Relaxed structures from a DFT study of N on O's site in amorphous InGaZnO4 of low density (5.53 g/cm³)

They can include metastable forms and reference structures, such as a clean host or a free molecule. Learned potentials proposed many of the starting structures, and made any amorphous part.

A periodic cell (Ga24In24NO95Zn24, charge +1), relaxed in r2SCAN:
168
Lattice="13.0894 0 0 0 13.0894 0 0 0 13.0894" pbc="T T T"
Ga 3.996 0.812 0.099
O 7.649 2.263 0.099
Ga 9.42 2.481 0.135
Zn 3.668 4.108 0.205
O 9.777 6.928 0.247
O 8.018 9.493 0.155
O 9.688 4.325 0.324
In 9.677 10.795 0.264
O 11.55 11.991 0.264
In 12.975 10.317 0.528
O 4.671 2.432 0.649
O 1.844 3.609 0.715
Zn 11.483 7.621 0.8
O 4.301 10.457 0.882
O 12.995 6.236 0.958
O 5.362 7.974 1.059
Zn 5.801 11.693 1.085
Ga 6.39 2.107 1.318
O 1.489 8.962 1.31
O 2.917 0.028 1.393
Zn 2.587 11.032 1.39
O 0.09 1.182 1.518
O 11.189 9.491 1.48
O 10.341 1.834 1.576
Zn 7.234 8.608 1.596
O 9.267 12.019 1.942
O 4.207 5.303 1.982
In 9.326 5.74 1.975
O 0.807 11.484 2.034
O 6.175 0.368 2.068
Ga 1.089 2.625 2.095
Ga 5.615 6.468 2.125
In 11.224 0.003 2.153
O 7.46 6.686 2.223
O 6.625 10.427 2.43
Zn 4.737 9.325 2.489
O 12.767 3.73 2.644
O 6.057 3.201 2.811
Ga 11.104 2.901 2.87
Zn 4.058 3.478 2.901
In 12.89 5.782 2.999
O 10.988 7.013 2.98
Ga 8.095 11.33 3.135
O 2.493 2.338 3.249
Zn 1.66 8.666 3.212
Zn 2.73 0.42 3.339
O 10.012 4.3 3.351
O 3.144 9.911 3.394
In 11.146 9.658 3.548
O 1.533 6.783 3.657
O 5 7.46 3.727
O 11.664 11.696 3.707
Ga 5.885 0.231 3.833
Zn 3.337 6.197 3.781
Ga 0.381 11.439 3.784
O 11.443 1.385 3.892
O 9.106 10.073 4.006
O 0.29 9.623 4.394
O 4.272 12.761 4.391
Ga 6.609 3.286 4.528
O 7.358 12.364 4.538
O 3.726 4.423 4.637
O 1.65 12.358 4.688
O 8.282 2.597 4.883
Ga 10.92 6.832 4.874
O 12.424 5.812 5.082
In 3.513 10.891 5.15
O 5.893 1.638 5.168
Ga 5.762 8.195 5.269
O 6.402 4.836 5.429
O 10.759 8.613 5.434
In 9.548 4.076 5.505
O 9.394 6.099 5.495
O 7.584 8.115 5.548
O 5.427 9.98 5.505
Ga 9.009 9.191 5.586
Ga 11.369 1.284 5.707
Zn 1.157 6.326 5.806
Zn 2.631 3.41 5.907
In 7.925 0.872 5.958
O 3.075 6.591 6.049
O 11.2 3.105 6.087
Ga 4.62 5.366 6.061
O 9.875 0.4 6.321
Ga 0.753 9.562 6.271
Zn 6.759 11.061 6.266
O 2.624 1.615 6.41
In 4.482 0.799 6.55
In 7.568 6.179 6.621
O 2.577 9.577 6.559
O 5.524 6.954 6.669
In 1.343 13.014 6.717
O 0.339 7.869 6.815
O 12.74 1.096 6.899
O 1.285 4.516 6.945
O 3.404 12.12 6.943
O 13.07 11.097 6.963
O 6.439 12.782 7.051
O 8.48 10.29 7.162
In 12.515 3.847 7.417
O 4.173 4.165 7.36
O 8.671 4.387 7.54
Zn 3.691 7.699 7.503
O 11.644 5.697 8.085
Ga 12.238 7.437 8.069
Zn 9.55 0.185 8.223
N 9.277 11.164 8.213
O 8.326 7.034 8.312
In 11.489 10.979 8.315
In 3.401 10.692 8.42
O 8.017 1.421 8.453
Zn 2.562 4.712 8.462
O 10.97 8.749 8.501
O 4.707 9.092 8.456
O 4.951 1.377 8.65
Zn 8.954 8.767 8.556
Ga 6.507 0.394 8.809
O 1.377 0.074 8.894
In 9.734 5.693 8.928
Zn 12.723 1.012 9.03
Zn 4.861 3.395 9.027
Zn 8.049 3.301 9.077
O 12.159 2.855 9.221
O 2.831 6.553 9.201
O 11.093 12.977 9.247
O 1.765 9.982 9.402
O 2.995 3.221 9.654
O 0.021 7.455 9.749
In 2.968 1.163 9.832
O 6.451 4.08 9.817
Zn 1.876 8.191 9.87
Ga 5.753 8.711 9.912
O 7.598 9.075 10.019
O 3.671 12.144 10
O 6.611 12.111 9.98
O 12.22 10.723 10.262
In 8.431 11.036 10.317
O 9.575 4.15 10.382
O 5.348 7.004 10.429
In 1.041 11.617 10.467
Zn 0.028 5.785 10.615
Ga 11.199 3.219 10.735
O 10.223 6.834 10.712
In 11.58 8.727 10.684
Ga 6.202 5.445 11.021
Ga 3.499 6.347 10.991
Ga 5.106 11.73 11.071
O 0.009 0.365 11.2
O 5.257 9.912 11.237
O 9.878 9.646 11.401
In 11.096 12.946 11.436
O 12.155 4.529 11.618
O 1.663 5.778 11.742
O 2.97 8.036 11.715
O 10.494 1.898 11.779
O 7.758 6.074 11.756
In 8.529 8.06 11.819
O 9.174 12.229 11.787
O 2.713 1.056 11.904
O 4.537 5.082 11.881
Ga 9.587 5.467 11.967
O 12.668 8.516 12.437
O 1.404 11.326 12.506
O 5.319 12.741 12.574
Zn 4.38 8.988 12.713
Zn 0.45 4.567 12.987
In 1.363 7.471 13.024
In 1.08 0.273 13.07

A periodic cell (Ga24In24NO95Zn24, charge +1), relaxed in HSE06:
168
Lattice="13.0894 0 0 0 13.0894 0 0 0 13.0894" pbc="T T T"
Ga 3.99 0.807 0.081
O 7.654 2.246 0.131
Ga 9.417 2.478 0.127
Zn 3.689 4.104 0.21
O 9.778 6.91 0.232
O 8.059 9.467 0.17
O 9.667 4.32 0.299
In 9.669 10.801 0.259
O 11.53 11.979 0.264
In 12.956 10.319 0.548
O 4.681 2.418 0.62
O 1.852 3.606 0.703
Zn 11.467 7.615 0.844
O 4.295 10.458 0.893
O 13.022 6.244 0.962
O 5.362 7.98 1.083
Zn 5.787 11.698 1.091
Ga 6.376 2.093 1.326
O 1.475 8.974 1.307
Zn 2.568 11.036 1.343
O 2.913 0.026 1.374
O 0.101 1.178 1.498
O 10.371 1.833 1.546
O 11.196 9.492 1.532
Zn 7.235 8.601 1.598
O 9.278 12.008 1.946
O 4.224 5.297 1.994
In 9.317 5.706 1.953
O 0.803 11.483 2.035
In 11.227 0.011 2.14
O 6.165 0.36 2.077
Ga 1.091 2.624 2.074
Ga 5.62 6.47 2.139
O 7.463 6.66 2.208
O 6.639 10.425 2.427
Zn 4.729 9.333 2.495
O 12.768 3.729 2.627
O 6.035 3.162 2.834
Ga 11.105 2.901 2.854
Zn 4.045 3.49 2.933
O 10.976 6.903 2.921
In 12.915 5.769 2.99
Ga 8.088 11.346 3.134
O 2.488 2.331 3.226
Zn 1.643 8.681 3.212
Zn 2.736 0.417 3.329
O 9.966 4.251 3.334
O 3.148 9.893 3.424
In 11.135 9.75 3.576
O 1.537 6.789 3.654
O 5.015 7.445 3.744
O 11.688 11.75 3.712
Ga 5.874 0.235 3.84
Zn 3.342 6.207 3.798
Ga 0.399 11.456 3.785
O 11.428 1.397 3.885
O 9.111 10.143 4.058
O 0.276 9.651 4.399
O 4.269 12.748 4.388
Ga 6.595 3.276 4.544
O 7.35 12.378 4.531
O 3.709 4.429 4.661
O 1.655 12.365 4.7
Ga 10.905 6.81 4.81
O 8.26 2.599 4.92
O 12.426 5.829 5.056
O 5.883 1.627 5.182
In 3.517 10.886 5.159
Ga 5.767 8.191 5.279
O 6.391 4.825 5.442
O 10.744 8.59 5.361
In 9.556 4.055 5.494
O 9.398 6.07 5.468
O 7.593 8.109 5.534
O 5.43 9.972 5.519
Ga 9.011 9.185 5.585
Ga 11.376 1.288 5.696
Zn 1.158 6.346 5.811
In 7.926 0.858 5.947
Zn 2.632 3.42 5.963
O 11.215 3.111 6.088
Ga 4.619 5.371 6.071
O 3.085 6.602 6.067
O 9.873 0.424 6.316
Ga 0.743 9.578 6.274
Zn 6.762 11.057 6.274
O 2.639 1.609 6.419
In 4.486 0.788 6.56
In 7.583 6.169 6.596
O 2.558 9.614 6.568
O 5.543 6.948 6.673
In 1.355 13.017 6.72
O 0.327 7.884 6.815
O 12.74 1.065 6.883
O 3.412 12.121 6.944
O 1.268 4.524 6.978
O 13.049 11.093 6.978
O 6.46 12.781 7.051
O 8.506 10.289 7.175
In 12.498 3.87 7.428
O 4.164 4.186 7.377
O 8.686 4.39 7.531
Zn 3.721 7.666 7.55
O 11.647 5.708 8.102
Ga 12.239 7.447 8.075
Zn 9.559 0.186 8.211
N 9.276 11.14 8.194
O 8.341 7.023 8.276
In 11.473 10.969 8.313
In 3.399 10.698 8.419
O 8.026 1.419 8.465
Zn 2.562 4.71 8.488
O 10.966 8.743 8.496
O 4.707 9.106 8.47
O 4.969 1.373 8.634
Zn 8.955 8.749 8.572
Ga 6.521 0.394 8.806
O 1.375 0.067 8.901
In 9.733 5.696 8.918
Zn 12.704 1 9.001
Zn 4.863 3.379 9.027
Zn 8.046 3.307 9.064
O 12.144 2.849 9.206
O 2.832 6.565 9.222
O 11.086 12.958 9.257
O 1.802 10.004 9.448
O 2.999 3.189 9.648
In 2.971 1.142 9.824
O 6.448 4.089 9.814
O 0.014 7.473 9.756
Zn 1.869 8.206 9.9
Ga 5.757 8.724 9.921
O 7.602 9.075 10.024
O 6.645 12.121 9.983
O 3.729 12.164 9.961
O 12.221 10.69 10.233
In 8.451 11.031 10.295
O 9.585 4.166 10.372
O 5.343 7.021 10.435
In 1 11.612 10.468
Zn 0.019 5.8 10.62
Ga 11.199 3.225 10.726
O 10.216 6.838 10.697
In 11.573 8.725 10.69
Ga 6.196 5.458 11.01
Ga 3.497 6.367 11.009
Ga 5.133 11.739 11.056
O 13.078 0.343 11.208
O 5.271 9.923 11.244
O 9.876 9.645 11.39
In 11.08 12.963 11.442
O 12.175 4.513 11.604
O 1.653 5.813 11.741
O 7.752 6.091 11.736
O 2.967 8.043 11.742
O 10.479 1.905 11.76
In 8.548 8.06 11.821
O 9.182 12.21 11.773
O 2.706 1.031 11.887
O 4.536 5.097 11.877
Ga 9.569 5.471 11.951
O 12.639 8.528 12.455
O 1.37 11.328 12.505
O 5.313 12.736 12.568
Zn 4.395 8.996 12.719
Zn 0.468 4.585 12.98
In 1.34 7.496 13.023
In 1.08 0.273 13.054

A periodic cell (Ga24In24NO95Zn24, net moment 1 μB), relaxed in r2SCAN:
168
Lattice="13.0894 0 0 0 13.0894 0 0 0 13.0894" pbc="T T T"
In 1.109 0.26 0.041
Ga 4.015 0.826 0.133
O 7.669 2.247 0.107
Ga 9.445 2.467 0.092
Zn 3.656 4.107 0.208
O 9.783 6.916 0.237
O 8.014 9.516 0.154
O 9.681 4.314 0.289
In 9.728 10.784 0.316
O 11.601 11.99 0.295
In 13.003 10.299 0.511
O 4.688 2.448 0.682
O 1.819 3.589 0.713
Zn 11.493 7.593 0.794
O 13.019 6.205 0.936
O 4.285 10.454 0.854
O 5.352 7.973 1.022
Zn 5.793 11.685 1.07
Ga 6.417 2.107 1.336
O 1.493 8.928 1.302
O 2.934 0.032 1.42
Zn 2.593 11.026 1.407
O 10.389 1.833 1.529
O 11.242 9.464 1.488
O 0.116 1.142 1.601
Zn 7.245 8.597 1.591
O 4.192 5.258 1.934
In 9.308 5.7 1.951
O 0.813 11.461 2.042
O 9.283 12.038 1.96
O 6.167 0.368 2.062
Ga 1.082 2.622 2.118
Ga 5.587 6.449 2.064
O 7.43 6.639 2.116
In 11.236 0.006 2.163
O 6.577 10.436 2.404
Zn 4.721 9.316 2.457
O 12.742 3.695 2.68
O 6.091 3.191 2.836
Ga 11.06 2.886 2.883
Zn 4.088 3.453 2.897
O 11.007 6.871 2.926
In 12.908 5.742 2.977
Ga 8.086 11.289 3.094
Zn 1.648 8.659 3.206
O 2.503 2.342 3.253
Zn 2.741 0.423 3.368
O 9.911 4.233 3.35
O 3.129 9.907 3.371
In 11.14 9.679 3.547
O 4.902 7.405 3.645
Zn 3.312 6.152 3.746
O 1.519 6.774 3.652
O 9.034 9.844 3.698
O 11.664 11.704 3.73
Ga 5.897 0.192 3.828
Ga 0.384 11.439 3.788
O 11.344 1.381 3.931
O 0.294 9.631 4.405
O 4.283 12.717 4.381
O 7.379 12.327 4.507
Ga 6.612 3.232 4.568
O 3.734 4.414 4.628
O 1.659 12.353 4.688
Ga 10.952 6.777 4.833
O 8.273 2.522 4.955
O 7.501 7.776 5.039
O 12.451 5.751 5.089
In 3.513 10.861 5.141
O 5.892 1.584 5.167
Ga 5.713 8.124 5.167
O 10.681 8.551 5.301
Ga 8.838 8.967 5.302
O 5.393 9.905 5.437
In 9.493 4.045 5.529
O 6.408 4.786 5.46
O 9.458 6.053 5.517
Ga 11.344 1.272 5.753
Zn 1.179 6.342 5.795
Zn 2.64 3.401 5.909
In 7.964 0.757 5.981
O 3.096 6.594 6.044
Ga 4.634 5.355 6.054
O 11.126 3.082 6.178
Zn 6.752 10.978 6.231
Ga 0.746 9.583 6.282
O 9.904 0.342 6.436
O 2.661 1.599 6.379
In 4.507 0.764 6.563
In 7.584 6.227 6.574
O 2.568 9.576 6.569
O 5.533 6.961 6.656
O 8.326 10.031 6.682
In 1.366 13.014 6.716
O 0.323 7.878 6.773
O 12.784 1.115 6.852
O 1.3 4.528 6.931
O 3.412 12.1 6.945
O 0.004 11.13 6.988
O 6.446 12.727 7.064
In 12.476 3.994 7.353
O 4.168 4.162 7.356
Zn 3.725 7.687 7.506
O 8.61 4.485 7.573
O 11.607 5.789 8.078
O 8.479 7.295 8.098
Ga 12.232 7.517 8.063
Zn 8.935 9.148 8.33
Zn 9.552 0.187 8.376
In 3.382 10.675 8.423
In 11.544 11.094 8.387
O 8.014 1.437 8.49
Zn 2.558 4.715 8.459
O 11.057 8.881 8.51
O 4.707 9.096 8.471
O 4.954 1.359 8.66
N 9.401 11.283 8.666
Ga 6.523 0.38 8.818
O 1.394 0.14 8.896
In 9.675 5.851 8.904
Zn 12.796 1.157 8.957
Zn 4.877 3.391 9.011
Zn 8.066 3.337 9.085
O 12.257 2.996 9.199
O 2.835 6.563 9.183
O 11.227 0.064 9.272
O 1.725 10.004 9.406
O 3.017 3.245 9.665
O 0.028 7.486 9.742
O 6.445 4.077 9.833
In 2.979 1.194 9.863
Zn 1.876 8.207 9.87
Ga 5.778 8.721 9.918
O 7.609 9.087 10.046
O 3.603 12.134 10.028
O 6.572 12.133 10.033
O 9.593 4.209 10.319
O 5.35 7.007 10.415
O 12.234 10.84 10.368
In 8.354 11.043 10.534
In 1.101 11.681 10.498
Zn 13.072 5.817 10.6
Ga 11.201 3.255 10.676
O 10.228 6.88 10.707
In 11.588 8.8 10.667
Ga 6.199 5.452 11.027
Ga 3.494 6.339 10.969
Ga 5.054 11.737 11.085
O 5.235 9.921 11.232
O 0.085 0.402 11.282
In 11.167 12.936 11.433
O 9.917 9.664 11.498
O 12.111 4.569 11.62
O 10.507 1.919 11.717
O 1.654 5.762 11.705
O 7.778 6.079 11.708
O 2.96 8.026 11.694
In 8.555 8.07 11.811
O 2.744 1.076 11.935
O 4.532 5.092 11.885
Ga 9.616 5.474 11.94
O 9.226 12.276 11.896
O 12.675 8.501 12.418
O 1.457 11.316 12.532
O 5.314 12.747 12.582
Zn 4.363 8.981 12.695
Zn 0.45 4.546 12.941
In 1.361 7.449 13.004

A periodic cell (Ga24In24NO95Zn24, net moment 1 μB), relaxed in HSE06:
168
Lattice="13.0894 0 0 0 13.0894 0 0 0 13.0894" pbc="T T T"
In 1.111 0.258 0.027
Ga 4.01 0.82 0.113
O 7.674 2.229 0.139
Ga 9.44 2.465 0.096
Zn 3.682 4.106 0.218
O 9.779 6.9 0.226
O 8.05 9.486 0.162
O 9.657 4.311 0.272
In 9.721 10.786 0.307
O 11.584 11.981 0.295
In 12.985 10.305 0.528
O 4.698 2.433 0.651
O 1.831 3.592 0.702
Zn 11.478 7.59 0.818
O 13.039 6.219 0.943
O 4.278 10.452 0.86
O 5.354 7.974 1.046
Zn 5.775 11.69 1.07
Ga 6.403 2.092 1.342
O 1.475 8.943 1.302
O 2.931 0.027 1.4
Zn 2.575 11.023 1.376
O 10.409 1.833 1.515
O 11.24 9.466 1.514
O 0.124 1.146 1.573
Zn 7.245 8.584 1.586
O 4.211 5.251 1.947
In 9.3 5.673 1.934
O 0.806 11.462 2.046
O 9.289 12.029 1.954
In 11.235 0.01 2.15
O 6.156 0.358 2.07
Ga 1.087 2.623 2.095
Ga 5.592 6.45 2.083
O 7.434 6.615 2.113
O 6.584 10.433 2.392
Zn 4.718 9.327 2.461
O 12.751 3.701 2.663
Ga 11.074 2.887 2.87
O 6.07 3.153 2.856
Zn 4.077 3.462 2.929
O 10.996 6.805 2.887
In 12.926 5.74 2.971
Ga 8.078 11.298 3.081
O 2.5 2.331 3.23
Zn 1.633 8.674 3.209
O 9.894 4.203 3.334
Zn 2.741 0.415 3.357
O 3.133 9.896 3.391
O 1.524 6.78 3.646
In 11.121 9.732 3.556
O 4.915 7.391 3.665
O 9.029 9.879 3.723
O 11.672 11.73 3.722
Ga 5.888 0.187 3.833
Zn 3.314 6.161 3.765
Ga 0.388 11.449 3.79
O 11.353 1.387 3.918
O 0.28 9.651 4.41
O 4.279 12.704 4.375
O 7.38 12.335 4.493
Ga 6.603 3.217 4.581
O 3.712 4.418 4.652
O 1.653 12.358 4.697
Ga 10.935 6.761 4.786
O 8.259 2.524 4.981
O 12.455 5.78 5.063
O 7.506 7.77 5.05
In 3.521 10.855 5.147
O 5.889 1.567 5.176
Ga 5.719 8.116 5.181
O 10.668 8.533 5.247
Ga 8.835 8.966 5.299
In 9.51 4.023 5.519
O 6.394 4.768 5.473
O 9.46 6.024 5.497
O 5.397 9.895 5.452
Ga 11.365 1.285 5.737
Zn 1.175 6.363 5.806
In 7.973 0.738 5.954
Zn 2.635 3.408 5.964
O 11.17 3.102 6.145
Ga 4.628 5.354 6.063
O 3.1 6.602 6.063
Ga 0.734 9.6 6.282
Zn 6.761 10.958 6.258
O 9.909 0.39 6.427
O 2.678 1.591 6.386
In 4.515 0.753 6.57
In 7.594 6.2 6.555
O 2.549 9.614 6.57
O 5.546 6.946 6.66
O 8.34 10.009 6.696
In 1.38 13.017 6.717
O 12.79 1.092 6.844
O 0.311 7.898 6.784
O 3.424 12.101 6.943
O 1.281 4.536 6.966
O 13.074 11.129 7.002
O 6.478 12.727 7.061
In 12.464 4.008 7.377
O 4.156 4.178 7.373
O 8.635 4.473 7.563
Zn 3.758 7.651 7.553
O 11.607 5.799 8.09
O 8.457 7.246 8.097
Ga 12.221 7.529 8.067
Zn 8.926 9.094 8.329
Zn 9.576 0.24 8.367
In 3.381 10.68 8.418
In 11.528 11.09 8.383
O 8.02 1.447 8.514
Zn 2.558 4.712 8.486
O 11.032 8.874 8.512
O 4.71 9.11 8.479
O 4.974 1.351 8.644
N 9.409 11.327 8.65
Ga 6.543 0.38 8.812
O 1.398 0.131 8.902
Zn 12.788 1.146 8.94
In 9.677 5.84 8.9
Zn 4.876 3.373 9.011
Zn 8.057 3.347 9.081
O 12.228 2.984 9.189
O 2.837 6.573 9.204
O 11.228 0.054 9.29
O 1.761 10.022 9.44
O 3.019 3.209 9.659
O 0.014 7.507 9.745
O 6.437 4.097 9.826
In 2.987 1.169 9.856
Zn 1.866 8.219 9.896
Ga 5.787 8.737 9.92
O 7.62 9.094 10.037
O 3.655 12.146 9.995
O 6.605 12.14 10.032
O 9.596 4.219 10.321
O 12.236 10.813 10.335
O 5.345 7.03 10.422
In 8.382 11.045 10.502
In 1.066 11.675 10.499
Zn 13.053 5.842 10.615
Ga 11.198 3.26 10.681
O 10.22 6.877 10.699
In 11.581 8.805 10.669
Ga 6.19 5.47 11.014
Ga 3.49 6.364 10.988
Ga 5.083 11.744 11.067
O 5.258 9.931 11.237
O 0.069 0.379 11.29
In 11.154 12.956 11.443
O 9.914 9.664 11.486
O 12.13 4.555 11.612
O 10.498 1.926 11.715
O 1.639 5.803 11.705
O 7.766 6.098 11.697
O 2.957 8.037 11.72
In 8.571 8.071 11.803
O 2.737 1.053 11.918
O 4.528 5.11 11.879
Ga 9.589 5.478 11.931
O 9.235 12.258 11.883
O 12.653 8.516 12.427
O 1.425 11.316 12.53
O 5.309 12.744 12.572
Zn 4.383 8.988 12.697
Zn 0.47 4.567 12.938
In 1.34 7.478 13.005

A periodic cell (Ga24In24NO95Zn24, charge -1), relaxed in r2SCAN:
168
Lattice="13.0894 0 0 0 13.0894 0 0 0 13.0894" pbc="T T T"
In 1.104 0.262 0.051
Ga 4.013 0.828 0.146
O 7.671 2.26 0.123
Ga 9.45 2.47 0.091
Zn 3.653 4.107 0.206
O 9.782 6.912 0.238
O 8.023 9.519 0.226
O 9.683 4.317 0.278
In 9.732 10.792 0.336
O 11.619 12.002 0.313
In 13.011 10.299 0.49
O 4.684 2.451 0.702
O 1.821 3.583 0.729
Zn 11.497 7.59 0.771
O 13.024 6.193 0.93
O 4.276 10.465 0.865
O 5.369 7.995 1.036
Zn 5.788 11.691 1.073
Ga 6.419 2.114 1.349
O 1.492 8.918 1.305
O 2.929 0.04 1.436
Zn 2.586 11.032 1.422
O 10.394 1.841 1.533
O 11.273 9.456 1.473
O 0.124 1.139 1.624
Zn 7.29 8.604 1.678
O 4.191 5.257 1.924
In 9.308 5.689 1.942
O 9.297 12.05 1.992
O 6.159 0.38 2.071
Ga 1.085 2.618 2.135
Ga 5.582 6.459 2.055
O 7.427 6.617 2.104
O 0.805 11.45 2.052
In 11.246 0.012 2.168
O 6.539 10.471 2.436
Zn 4.718 9.332 2.468
O 12.742 3.692 2.689
O 6.098 3.204 2.847
Ga 11.057 2.886 2.896
Zn 4.095 3.451 2.896
O 11.012 6.839 2.909
In 12.914 5.738 2.968
Ga 8.084 11.282 3.093
Zn 1.637 8.666 3.213
O 2.508 2.343 3.27
Zn 2.743 0.422 3.388
O 9.898 4.225 3.356
O 3.113 9.915 3.374
O 8.986 9.714 3.484
In 11.129 9.69 3.516
O 4.864 7.397 3.632
Zn 3.304 6.137 3.727
O 1.517 6.774 3.65
O 11.655 11.702 3.739
Ga 5.901 0.188 3.837
Ga 0.378 11.434 3.799
O 11.356 1.386 3.941
O 0.295 9.637 4.429
O 4.285 12.707 4.389
O 7.396 12.339 4.503
Ga 6.605 3.231 4.585
O 3.734 4.415 4.63
O 1.647 12.359 4.699
Ga 10.969 6.773 4.819
O 7.437 7.66 4.905
O 8.266 2.529 4.986
O 12.46 5.744 5.083
Ga 8.774 8.861 5.112
O 5.883 1.583 5.169
Ga 5.682 8.112 5.152
O 10.643 8.549 5.223
In 3.49 10.855 5.155
O 5.356 9.886 5.417
In 9.477 4.065 5.538
O 6.406 4.781 5.486
O 9.466 6.074 5.511
Ga 11.339 1.283 5.768
Zn 1.189 6.344 5.791
Zn 2.644 3.395 5.914
In 7.967 0.763 6.02
Ga 4.634 5.359 6.059
O 3.103 6.597 6.053
O 11.104 3.094 6.19
Zn 6.736 10.992 6.171
Ga 0.732 9.6 6.316
O 9.913 0.333 6.423
O 2.662 1.593 6.381
O 8.253 9.951 6.422
In 4.505 0.753 6.572
In 7.583 6.264 6.576
O 2.559 9.576 6.595
O 5.533 6.971 6.663
In 1.353 13.011 6.738
O 12.803 1.165 6.846
O 0.33 7.873 6.756
O 1.304 4.529 6.93
O 0 11.142 7.039
O 3.396 12.096 6.956
O 6.417 12.714 7.054
In 12.477 3.994 7.353
O 4.168 4.161 7.357
Zn 3.726 7.695 7.519
O 8.602 4.544 7.582
O 8.51 7.399 8.043
O 11.608 5.789 8.072
Ga 12.28 7.499 8.08
Zn 8.926 9.296 8.154
Zn 9.521 0.046 8.358
O 8.015 1.428 8.435
In 3.398 10.68 8.447
In 11.492 11.096 8.441
Zn 2.562 4.714 8.462
O 11.132 8.856 8.525
O 4.714 9.094 8.486
N 9.378 11.184 8.624
O 4.969 1.36 8.661
Ga 6.535 0.36 8.815
O 1.394 0.159 8.912
In 9.67 5.931 8.893
Zn 12.785 1.173 8.957
Zn 4.893 3.385 9.003
Zn 8.091 3.337 9.064
O 12.302 3.032 9.216
O 2.843 6.558 9.189
O 11.215 0.126 9.284
O 1.747 10.011 9.44
O 3.034 3.248 9.67
O 6.462 4.073 9.825
O 0.068 7.454 9.759
In 2.991 1.197 9.873
Zn 1.892 8.213 9.899
Ga 5.782 8.731 9.948
O 3.634 12.164 10.024
O 7.585 9.085 10.147
O 6.611 12.142 10.054
O 9.601 4.23 10.29
O 5.348 7 10.417
O 12.239 10.853 10.42
In 8.47 11.042 10.491
In 1.091 11.694 10.505
Zn 0.01 5.788 10.606
Ga 11.197 3.264 10.664
O 10.232 6.884 10.713
In 11.585 8.793 10.662
Ga 6.21 5.447 11.021
Ga 3.508 6.329 10.972
Ga 5.088 11.753 11.082
O 5.159 9.934 11.224
O 0.084 0.411 11.304
In 11.159 12.936 11.425
O 12.115 4.563 11.63
O 9.948 9.64 11.57
O 10.505 1.935 11.715
O 1.678 5.735 11.722
O 7.779 6.079 11.711
O 2.969 8.009 11.711
In 8.532 8.093 11.847
O 2.745 1.091 11.949
O 4.546 5.077 11.885
Ga 9.614 5.483 11.927
O 9.233 12.278 11.944
O 12.693 8.487 12.406
O 1.474 11.324 12.54
O 5.316 12.758 12.593
Zn 4.361 8.989 12.713
Zn 0.45 4.528 12.946
In 1.367 7.435 13.009
